Relaxed crystal structures

MgMo2O7 (R-3m), relaxed in r2SCAN+U:
{"group": "R-3m", "cell": {"a": 5.746, "c": 21.915}, "sites": [["Mg", "3a", 0, 0, 0], ["Mo", "6c", 0, 0, 0.4142], ["O", "3b", 0, 0, 0.5], ["O", "18h", 0.1693, 0.3386, 0.0545]]}

MgMo2O7 (R-3), relaxed in r2SCAN+U:
{"group": "R-3", "cell": {"a": 5.493, "c": 21.868}, "sites": [["Mg", "3a", 0, 0, 0], ["Mo", "6c", 0, 0, 0.4141], ["O", "3b", 0, 0, 0.5], ["O", "18f", 0.0059, 0.4123, 0.2789]]}

MgWMoO7 (R3), relaxed in r2SCAN+U:
{"group": "R3", "cell": {"a": 5.508, "c": 21.918}, "sites": [["Mg", "3a", 0, 0, 0], ["Mo", "3a", 0, 0, 0.4148], ["W", "3a", 0, 0, 0.5866], ["O", "3a", 0, 0, 0.5012], ["O", "9b", 0.0045, 0.4113, 0.2801], ["O", "9b", 0.994, 0.5852, 0.7222]]}

MgMoO4 (C2/m), relaxed in r2SCAN+U:
{"group": "C2/m", "cell": {"a": 11.069, "b": 6.167, "c": 6.953, "beta": 104.07}, "sites": [["Mg", "4i", 0.8882, 0, 0.8102], ["Mo", "4i", 0.1962, 0, 0.7389], ["O", "4i", 0.0759, 0, 0.8756], ["O", "4i", 0.1285, 0, 0.4852], ["O", "8j", 0.2892, 0.2318, 0.7993]]}

MgV2O6 (C222), relaxed in r2SCAN+U:
{"group": "C222", "cell": {"a": 5.547, "b": 9.84, "c": 6.284}, "sites": [["Mg", "2b", 0, 0.5, 0], ["V", "4k", 0.25, 0.25, 0.3372], ["O", "4h", 0, 0.2084, 0.5], ["O", "8l", 0.3154, 0.1179, 0.1864]]}

MgV2O6 (C2), relaxed in r2SCAN+U:
{"group": "C2", "cell": {"a": 7.869, "b": 8.965, "c": 5.808, "beta": 100.67}, "sites": [["Mg", "2a", 0, 0.2278, 0], ["V", "4c", 0.8926, 0.902, 0.2183], ["O", "4c", 0.9015, 0.085, 0.1962], ["O", "2a", 0, 0.8282, 0], ["O", "2b", 0, 0.8443, 0.5], ["O", "4c", 0.1894, 0.3446, 0.1687]]}

MgVReO7 (R3), relaxed in r2SCAN+U:
{"group": "R3", "cell": {"a": 5.459, "c": 21.351}, "sites": [["Mg", "3a", 0, 0, 0], ["V", "3a", 0, 0, 0.3995], ["Re", "3a", 0, 0, 0.5728], ["O", "3a", 0, 0, 0.4905], ["O", "9b", 0.0037, 0.4187, 0.2654], ["O", "9b", 0.9794, 0.5909, 0.7089]]}
